Relaxed structures from a DFT study of Ge at the Σ3 (112)[1-10] symmetric tilt grain boundary in bcc Mo

They can include metastable forms and reference structures, such as a clean host or a free molecule. Learned potentials proposed many of the starting structures, and made any amorphous part.

A periodic cell (1 Ge and 119 Mo atoms), relaxed in r2SCAN with the first 18 atoms held:
120
Lattice="8.9117 0 0 4.4559 8.186 0 0 0 25.8702" pbc="T T T"
Mo 2.228 0.467 0
Mo 6.684 0.467 0
Mo 2.228 3.196 0
Mo 6.684 3.196 0
Mo 6.684 5.924 0
Mo 11.14 5.924 0
Mo 4.456 2.271 1.358
Mo 8.912 2.271 1.358
Mo 4.456 5 1.358
Mo 8.912 5 1.358
Mo 4.456 7.728 1.358
Mo 8.912 7.728 1.358
Mo 4.456 2.271 24.513
Mo 8.912 2.271 24.513
Mo 4.456 5 24.513
Mo 8.912 5 24.513
Mo 4.456 7.728 24.513
Mo 8.912 7.728 24.513
Mo 2.226 1.375 2.614
Mo 6.684 1.375 2.615
Mo 6.683 4.102 2.612
Mo 11.138 4.102 2.613
Mo 6.683 6.832 2.613
Mo 11.139 6.832 2.612
Mo 4.453 0.452 3.9
Mo 8.909 0.452 3.905
Mo 4.454 3.181 3.901
Mo 8.909 3.183 3.901
Mo 4.453 5.908 3.898
Mo 8.909 5.905 3.905
Mo 2.221 2.278 5.183
Mo 6.683 2.279 5.183
Mo 6.68 5.01 5.184
Mo 11.136 5.01 5.184
Mo 6.68 7.734 5.182
Mo 11.136 7.733 5.183
Mo 4.452 1.375 6.475
Mo 8.908 1.376 6.464
Mo 4.452 4.103 6.476
Mo 8.908 4.093 6.491
Mo 4.452 6.834 6.47
Mo 8.909 6.832 6.471
Mo 2.234 0.473 7.76
Mo 6.672 0.473 7.76
Mo 2.218 3.203 7.76
Mo 6.687 3.202 7.761
Mo 6.684 5.925 7.762
Mo 11.133 5.924 7.763
Mo 4.452 2.302 9.04
Mo 4.452 5.013 9.041
Mo 4.45 7.737 9.017
Mo 8.908 7.747 9.044
Mo 8.908 2.276 9.078
Mo 8.907 5.048 9.057
Mo 2.244 1.383 10.318
Mo 6.658 1.384 10.319
Mo 6.68 4.105 10.329
Mo 11.133 4.104 10.331
Mo 6.649 6.84 10.348
Mo 11.163 6.838 10.349
Ge 8.906 0.488 11.545
Mo 4.449 0.474 11.566
Mo 4.448 3.223 11.58
Mo 8.905 3.236 11.585
Mo 4.449 5.904 11.583
Mo 8.906 5.94 11.585
Mo 2.215 2.257 12.927
Mo 6.68 2.256 12.924
Mo 6.675 7.703 12.944
Mo 11.131 7.704 12.943
Mo 6.678 4.984 12.952
Mo 11.128 4.984 12.953
Mo 8.903 0.439 14.235
Mo 4.447 0.428 14.278
Mo 4.448 3.152 14.281
Mo 8.904 3.189 14.301
Mo 4.447 5.883 14.313
Mo 8.903 5.911 14.293
Mo 2.216 1.348 15.548
Mo 6.681 1.347 15.547
Mo 6.673 6.804 15.541
Mo 11.135 6.804 15.543
Mo 2.219 4.075 15.551
Mo 6.678 4.074 15.55
Mo 4.45 2.262 16.819
Mo 8.906 2.26 16.817
Mo 4.45 4.992 16.833
Mo 8.906 5 16.835
Mo 4.45 7.725 16.814
Mo 8.906 7.728 16.826
Mo 2.223 0.448 18.108
Mo 6.679 0.448 18.109
Mo 2.22 3.177 18.112
Mo 6.681 3.176 18.112
Mo 6.676 5.906 18.11
Mo 11.137 5.906 18.11
Mo 4.451 1.357 19.399
Mo 8.907 1.352 19.399
Mo 4.451 4.082 19.398
Mo 8.907 4.082 19.396
Mo 4.452 6.814 19.402
Mo 8.907 6.815 19.402
Mo 2.222 2.264 20.691
Mo 6.68 2.264 20.691
Mo 6.681 4.994 20.693
Mo 11.135 4.995 20.694
Mo 6.679 7.721 20.692
Mo 11.136 7.721 20.692
Mo 4.453 0.443 21.972
Mo 8.909 0.444 21.971
Mo 4.453 3.171 21.972
Mo 8.909 3.17 21.972
Mo 4.453 5.898 21.971
Mo 8.908 5.898 21.971
Mo 2.227 1.369 23.258
Mo 6.683 1.369 23.258
Mo 6.682 4.097 23.258
Mo 11.139 4.097 23.258
Mo 6.683 6.827 23.258
Mo 11.138 6.827 23.259

A periodic cell (1 Ge and 119 Mo atoms), relaxed in r2SCAN with the first 18 atoms held:
120
Lattice="8.9117 0 0 4.4559 8.186 0 0 0 25.8702" pbc="T T T"
Mo 2.228 0.467 0
Mo 6.684 0.467 0
Mo 2.228 3.196 0
Mo 6.684 3.196 0
Mo 6.684 5.924 0
Mo 11.14 5.924 0
Mo 4.456 2.271 1.358
Mo 8.912 2.271 1.358
Mo 4.456 5 1.358
Mo 8.912 5 1.358
Mo 4.456 7.728 1.358
Mo 8.912 7.728 1.358
Mo 4.456 2.271 24.513
Mo 8.912 2.271 24.513
Mo 4.456 5 24.513
Mo 8.912 5 24.513
Mo 4.456 7.728 24.513
Mo 8.912 7.728 24.513
Mo 2.227 1.368 2.617
Mo 6.683 1.371 2.614
Mo 6.683 4.101 2.614
Mo 11.139 4.101 2.616
Mo 6.683 6.826 2.61
Mo 11.139 6.825 2.62
Mo 4.453 0.445 3.902
Mo 8.912 0.445 3.901
Mo 4.451 3.175 3.899
Mo 8.913 3.175 3.899
Mo 4.456 5.907 3.9
Mo 8.908 5.906 3.9
Mo 2.225 2.267 5.171
Mo 6.681 2.267 5.184
Mo 6.681 4.995 5.187
Mo 11.137 4.986 5.195
Mo 6.682 7.726 5.185
Mo 11.137 7.723 5.18
Mo 4.463 1.363 6.465
Mo 8.901 1.362 6.465
Mo 4.447 4.096 6.465
Mo 8.916 4.096 6.466
Mo 4.45 6.815 6.47
Mo 8.914 6.815 6.47
Mo 2.225 0.446 7.728
Mo 6.683 0.443 7.76
Mo 2.226 3.167 7.783
Mo 6.682 3.184 7.762
Mo 6.682 5.899 7.762
Mo 11.138 5.935 7.772
Mo 4.481 2.284 9.019
Mo 8.882 2.284 9.019
Mo 4.456 5.004 9.039
Mo 8.906 5.003 9.039
Mo 4.478 7.744 9.059
Mo 8.884 7.745 9.058
Mo 6.679 1.341 10.324
Ge 2.224 1.351 10.328
Mo 6.68 4.072 10.331
Mo 11.135 4.107 10.314
Mo 6.68 6.776 10.325
Mo 11.136 6.797 10.329
Mo 4.472 0.422 11.59
Mo 8.884 0.422 11.587
Mo 8.928 3.148 11.56
Mo 4.428 3.15 11.559
Mo 4.446 5.894 11.587
Mo 8.91 5.894 11.586
Mo 2.222 2.271 12.937
Mo 6.676 2.263 12.935
Mo 6.676 4.964 12.926
Mo 11.131 4.988 12.94
Mo 6.676 7.709 12.922
Mo 11.133 7.717 12.93
Mo 4.448 0.469 14.291
Mo 8.906 0.471 14.29
Mo 4.449 3.197 14.288
Mo 8.905 3.199 14.288
Mo 4.445 5.921 14.294
Mo 8.908 5.922 14.294
Mo 2.222 1.365 15.541
Mo 6.678 1.362 15.537
Mo 6.678 4.09 15.545
Mo 11.134 4.088 15.545
Mo 6.678 6.827 15.527
Mo 11.134 6.822 15.547
Mo 4.451 2.289 16.829
Mo 8.908 2.29 16.829
Mo 4.454 5.02 16.829
Mo 8.905 5.019 16.829
Mo 4.453 7.748 16.828
Mo 8.906 7.748 16.828
Mo 2.225 0.462 18.107
Mo 6.68 0.463 18.11
Mo 2.224 3.191 18.108
Mo 6.68 3.192 18.11
Mo 6.68 5.92 18.112
Mo 11.136 5.92 18.11
Mo 4.452 1.369 19.402
Mo 8.909 1.369 19.402
Mo 4.452 4.098 19.401
Mo 8.909 4.099 19.401
Mo 4.453 6.827 19.402
Mo 8.909 6.826 19.401
Mo 2.225 2.275 20.691
Mo 6.681 2.275 20.691
Mo 6.681 5.005 20.69
Mo 11.137 5.004 20.692
Mo 6.681 7.733 20.691
Mo 11.136 7.732 20.691
Mo 4.454 0.45 21.971
Mo 8.91 0.45 21.972
Mo 4.455 3.179 21.972
Mo 8.909 3.179 21.972
Mo 4.454 5.907 21.971
Mo 8.91 5.907 21.972
Mo 2.227 1.373 23.258
Mo 6.683 1.372 23.258
Mo 6.683 4.101 23.259
Mo 11.139 4.101 23.258
Mo 6.684 6.829 23.258
Mo 11.139 6.83 23.258

A periodic cell (1 Ge and 119 Mo atoms), relaxed in r2SCAN with the first 18 atoms held:
120
Lattice="8.9117 0 0 4.4559 8.186 0 0 0 25.8702" pbc="T T T"
Mo 2.228 0.467 0
Mo 6.684 0.467 0
Mo 2.228 3.196 0
Mo 6.684 3.196 0
Mo 6.684 5.924 0
Mo 11.14 5.924 0
Mo 4.456 2.271 1.358
Mo 8.912 2.271 1.358
Mo 4.456 5 1.358
Mo 8.912 5 1.358
Mo 4.456 7.728 1.358
Mo 8.912 7.728 1.358
Mo 4.456 2.271 24.513
Mo 8.912 2.271 24.513
Mo 4.456 5 24.513
Mo 8.912 5 24.513
Mo 4.456 7.728 24.513
Mo 8.912 7.728 24.513
Mo 2.227 1.373 2.613
Mo 6.683 1.372 2.614
Mo 6.682 4.101 2.612
Mo 11.139 4.101 2.612
Mo 6.683 6.831 2.613
Mo 11.138 6.829 2.612
Mo 4.453 0.449 3.898
Mo 8.909 0.448 3.898
Mo 4.454 3.177 3.9
Mo 8.909 3.177 3.899
Mo 4.452 5.904 3.899
Mo 8.91 5.904 3.898
Mo 2.223 2.27 5.18
Mo 6.68 2.273 5.181
Mo 6.68 5.001 5.18
Mo 11.136 5.002 5.182
Mo 6.68 7.728 5.178
Mo 11.136 7.728 5.183
Mo 4.453 1.366 6.473
Mo 8.908 1.366 6.472
Mo 4.451 4.096 6.47
Mo 8.91 4.096 6.47
Mo 4.455 6.828 6.47
Mo 8.907 6.827 6.471
Mo 2.225 0.462 7.758
Mo 6.681 0.46 7.76
Mo 2.225 3.189 7.756
Mo 6.68 3.191 7.765
Mo 6.681 5.916 7.766
Mo 11.137 5.915 7.774
Mo 4.458 2.285 9.036
Mo 8.901 2.285 9.035
Mo 4.448 5.018 9.038
Mo 8.911 5.017 9.038
Mo 4.453 7.743 9.049
Mo 8.906 7.744 9.049
Mo 2.221 1.367 10.323
Mo 6.679 1.361 10.334
Mo 2.222 4.084 10.32
Mo 6.678 4.086 10.331
Mo 6.678 6.809 10.325
Mo 11.134 6.832 10.337
Mo 4.436 0.464 11.595
Mo 8.918 0.464 11.593
Mo 4.45 3.186 11.574
Mo 8.904 3.188 11.575
Mo 4.443 5.914 11.58
Mo 8.911 5.914 11.579
Ge 2.22 2.205 12.937
Mo 6.676 2.248 12.939
Mo 6.675 4.99 12.938
Mo 11.13 4.967 12.938
Mo 6.675 7.654 12.938
Mo 11.133 7.715 12.938
Mo 4.435 0.452 14.278
Mo 8.916 0.452 14.279
Mo 4.45 3.175 14.297
Mo 8.903 3.174 14.295
Mo 4.442 5.902 14.291
Mo 8.91 5.903 14.291
Mo 6.677 1.353 15.541
Mo 6.678 4.079 15.542
Mo 6.677 6.802 15.549
Mo 11.133 6.824 15.537
Mo 2.22 1.359 15.55
Mo 2.221 4.075 15.552
Mo 4.458 2.277 16.837
Mo 8.9 2.277 16.838
Mo 4.447 5.01 16.835
Mo 8.911 5.009 16.834
Mo 4.452 7.735 16.824
Mo 8.905 7.736 16.824
Mo 2.225 0.456 18.114
Mo 6.68 0.453 18.112
Mo 2.225 3.182 18.116
Mo 6.679 3.184 18.107
Mo 6.68 5.909 18.106
Mo 11.135 5.908 18.097
Mo 4.453 1.361 19.399
Mo 8.908 1.361 19.399
Mo 4.451 4.091 19.401
Mo 8.909 4.091 19.401
Mo 4.455 6.823 19.401
Mo 8.906 6.822 19.401
Mo 2.224 2.267 20.691
Mo 6.681 2.27 20.691
Mo 6.681 4.998 20.692
Mo 11.136 4.999 20.691
Mo 6.68 7.724 20.694
Mo 11.136 7.725 20.689
Mo 4.454 0.445 21.973
Mo 8.909 0.445 21.973
Mo 4.454 3.174 21.971
Mo 8.909 3.174 21.971
Mo 4.453 5.901 21.972
Mo 8.91 5.901 21.973
Mo 2.228 1.371 23.259
Mo 6.683 1.369 23.258
Mo 6.683 4.099 23.26
Mo 11.139 4.099 23.259
Mo 6.683 6.828 23.258
Mo 11.139 6.827 23.259

A slab (1 Ge and 119 Mo atoms), relaxed in r2SCAN with the first 18 atoms held:
120
Lattice="8.9117 0 0 4.4559 8.186 0 0 0 37.14" pbc="T T F"
Mo 4.454 2.361 16.59
Mo 8.91 2.361 16.59
Mo 4.454 5.09 16.59
Mo 8.91 5.09 16.59
Mo 4.454 7.818 16.59
Mo 8.91 7.818 16.59
Mo 2.226 0.507 17.919
Mo 6.682 0.507 17.919
Mo 2.226 3.236 17.919
Mo 6.682 3.236 17.919
Mo 6.682 5.965 17.919
Mo 11.138 5.965 17.919
Mo 4.454 2.205 19.281
Mo 8.91 2.205 19.281
Mo 4.454 4.934 19.281
Mo 8.91 4.934 19.281
Mo 4.454 7.663 19.281
Mo 8.91 7.663 19.281
Ge 8.906 0.436 6.406
Mo 4.452 0.484 6.513
Mo 4.449 3.18 6.51
Mo 8.905 3.175 6.54
Mo 4.45 5.886 6.538
Mo 8.908 6.007 6.522
Mo 2.238 1.434 7.602
Mo 6.664 1.436 7.605
Mo 6.693 4.138 7.59
Mo 11.121 4.138 7.59
Mo 6.633 6.895 7.569
Mo 11.181 6.896 7.57
Mo 4.452 2.387 8.885
Mo 8.909 2.356 8.863
Mo 4.452 5.09 8.884
Mo 8.908 5.147 8.855
Mo 8.908 7.848 8.881
Mo 4.452 7.814 8.958
Mo 6.686 6 10.149
Mo 11.131 5.999 10.149
Mo 2.228 0.548 10.167
Mo 6.677 0.548 10.167
Mo 2.216 3.276 10.166
Mo 6.688 3.276 10.167
Mo 4.453 1.443 11.479
Mo 8.909 1.45 11.5
Mo 4.453 4.176 11.481
Mo 8.909 4.171 11.469
Mo 4.453 6.907 11.482
Mo 8.909 6.905 11.486
Mo 2.222 2.341 12.753
Mo 6.684 2.342 12.753
Mo 6.68 5.074 12.756
Mo 11.138 5.074 12.756
Mo 6.682 7.795 12.752
Mo 11.136 7.795 12.751
Mo 4.453 0.535 14.036
Mo 8.909 0.531 14.03
Mo 4.453 3.264 14.036
Mo 8.909 3.268 14.036
Mo 4.454 5.989 14.041
Mo 8.909 5.989 14.032
Mo 2.226 1.451 15.31
Mo 6.682 1.451 15.311
Mo 6.682 4.178 15.314
Mo 11.137 4.178 15.314
Mo 6.683 6.91 15.315
Mo 11.137 6.909 15.315
Mo 2.227 1.327 20.534
Mo 6.683 1.326 20.534
Mo 2.227 4.056 20.534
Mo 6.683 4.056 20.534
Mo 6.683 6.784 20.534
Mo 11.138 6.784 20.534
Mo 4.456 0.4 21.832
Mo 8.912 0.4 21.832
Mo 4.456 3.128 21.832
Mo 8.912 3.128 21.832
Mo 4.456 5.857 21.832
Mo 8.912 5.858 21.832
Mo 2.229 2.23 23.103
Mo 6.684 2.23 23.103
Mo 6.684 4.958 23.103
Mo 11.14 4.959 23.103
Mo 6.684 7.687 23.103
Mo 11.14 7.687 23.103
Mo 4.457 1.307 24.397
Mo 8.913 1.307 24.397
Mo 4.457 4.036 24.397
Mo 8.913 4.036 24.397
Mo 4.457 6.764 24.397
Mo 8.913 6.764 24.397
Mo 2.229 0.413 25.66
Mo 6.685 0.413 25.66
Mo 2.229 3.141 25.66
Mo 6.685 3.141 25.66
Mo 6.685 5.87 25.66
Mo 11.141 5.87 25.66
Mo 4.457 2.24 26.988
Mo 8.913 2.24 26.988
Mo 4.457 4.969 26.988
Mo 8.913 4.969 26.988
Mo 4.457 7.698 26.988
Mo 8.913 7.698 26.988
Mo 2.23 1.358 28.266
Mo 6.686 1.358 28.266
Mo 2.23 4.086 28.266
Mo 6.686 4.086 28.266
Mo 6.686 6.815 28.266
Mo 11.142 6.815 28.266
Mo 4.457 0.374 29.558
Mo 8.913 0.374 29.557
Mo 4.457 3.103 29.558
Mo 8.913 3.103 29.558
Mo 4.457 5.831 29.558
Mo 8.913 5.831 29.558
Mo 2.23 2.179 30.635
Mo 6.686 2.179 30.635
Mo 6.686 4.908 30.635
Mo 11.142 4.908 30.635
Mo 6.686 7.636 30.635
Mo 11.142 7.637 30.635

A slab (1 Ge and 120 Mo atoms), relaxed in r2SCAN with the first 18 atoms held:
121
Lattice="8.9117 0 0 4.4559 8.186 0 0 0 37.14" pbc="T T F"
Mo 4.454 2.361 16.59
Mo 8.91 2.361 16.59
Mo 4.454 5.09 16.59
Mo 8.91 5.09 16.59
Mo 4.454 7.818 16.59
Mo 8.91 7.818 16.59
Mo 2.226 0.507 17.919
Mo 6.682 0.507 17.919
Mo 2.226 3.236 17.919
Mo 6.682 3.236 17.919
Mo 6.682 5.965 17.919
Mo 11.138 5.965 17.919
Mo 4.454 2.205 19.281
Mo 8.91 2.205 19.281
Mo 4.454 4.934 19.281
Mo 8.91 4.934 19.281
Mo 4.454 7.663 19.281
Mo 8.91 7.663 19.281
Mo 4.452 0.485 6.511
Mo 8.908 0.485 6.511
Mo 4.452 3.213 6.511
Mo 8.908 3.213 6.511
Mo 4.452 5.942 6.511
Mo 8.908 5.942 6.511
Mo 2.225 1.409 7.585
Mo 6.68 1.409 7.585
Mo 6.68 4.138 7.585
Mo 11.136 4.138 7.585
Mo 6.68 6.867 7.585
Mo 11.136 6.867 7.585
Mo 4.454 2.394 8.878
Mo 8.91 2.394 8.878
Mo 4.454 5.123 8.878
Mo 8.91 5.123 8.878
Mo 4.454 7.852 8.878
Mo 8.91 7.852 8.878
Mo 2.227 0.549 10.157
Mo 6.682 0.549 10.157
Mo 2.227 3.277 10.158
Mo 6.682 3.277 10.158
Mo 6.682 6.006 10.157
Mo 11.138 6.006 10.157
Mo 4.454 1.452 11.486
Mo 8.91 1.452 11.486
Mo 4.454 4.181 11.485
Mo 8.91 4.181 11.485
Mo 4.454 6.909 11.486
Mo 8.91 6.909 11.486
Mo 2.226 2.342 12.752
Mo 6.682 2.342 12.752
Mo 6.682 5.071 12.752
Mo 11.138 5.071 12.752
Mo 6.682 7.8 12.752
Mo 11.138 7.8 12.752
Mo 4.454 0.537 14.034
Mo 8.91 0.537 14.034
Mo 4.454 3.265 14.034
Mo 8.91 3.266 14.035
Mo 4.454 5.994 14.034
Mo 8.91 5.994 14.034
Mo 2.226 1.452 15.311
Mo 6.682 1.452 15.311
Mo 6.682 4.18 15.311
Mo 11.138 4.18 15.311
Mo 6.682 6.909 15.311
Mo 11.138 6.909 15.311
Mo 2.226 1.328 20.534
Mo 6.681 1.328 20.534
Mo 2.226 4.058 20.535
Mo 6.681 4.059 20.535
Mo 6.682 6.786 20.534
Mo 11.137 6.786 20.534
Mo 4.453 0.402 21.831
Mo 8.909 0.401 21.831
Mo 4.454 3.13 21.833
Mo 8.909 3.131 21.83
Mo 4.452 5.86 21.831
Mo 8.909 5.861 21.833
Mo 2.224 2.234 23.103
Mo 6.682 2.234 23.102
Mo 6.682 4.961 23.099
Mo 11.136 4.961 23.099
Mo 6.681 7.69 23.105
Mo 11.137 7.691 23.106
Mo 4.453 1.31 24.4
Mo 8.909 1.32 24.394
Mo 4.453 4.038 24.397
Mo 8.909 4.042 24.399
Mo 4.453 6.769 24.393
Mo 8.909 6.771 24.4
Mo 2.226 0.421 25.663
Mo 6.678 0.421 25.663
Mo 2.226 3.149 25.665
Mo 6.68 3.149 25.664
Mo 6.69 5.874 25.669
Mo 11.127 5.875 25.669
Mo 4.452 2.239 26.997
Mo 8.907 2.248 26.989
Mo 4.452 4.972 26.985
Mo 8.908 4.971 27
Mo 4.452 7.691 26.956
Mo 8.908 7.701 27.007
Mo 2.226 1.363 28.256
Mo 6.678 1.362 28.256
Mo 6.677 4.093 28.271
Mo 11.138 4.093 28.271
Mo 6.689 6.819 28.262
Mo 11.128 6.819 28.263
Mo 8.907 0.333 29.457
Mo 4.451 5.822 29.533
Mo 4.452 0.373 29.6
Mo 4.451 3.116 29.554
Mo 8.907 3.131 29.598
Mo 8.906 5.858 29.581
Mo 6.652 4.936 30.646
Mo 11.162 4.937 30.646
Mo 2.209 2.196 30.665
Mo 6.693 2.195 30.665
Mo 6.621 7.673 30.677
Mo 11.192 7.671 30.679
Ge 8.906 1.355 31.846
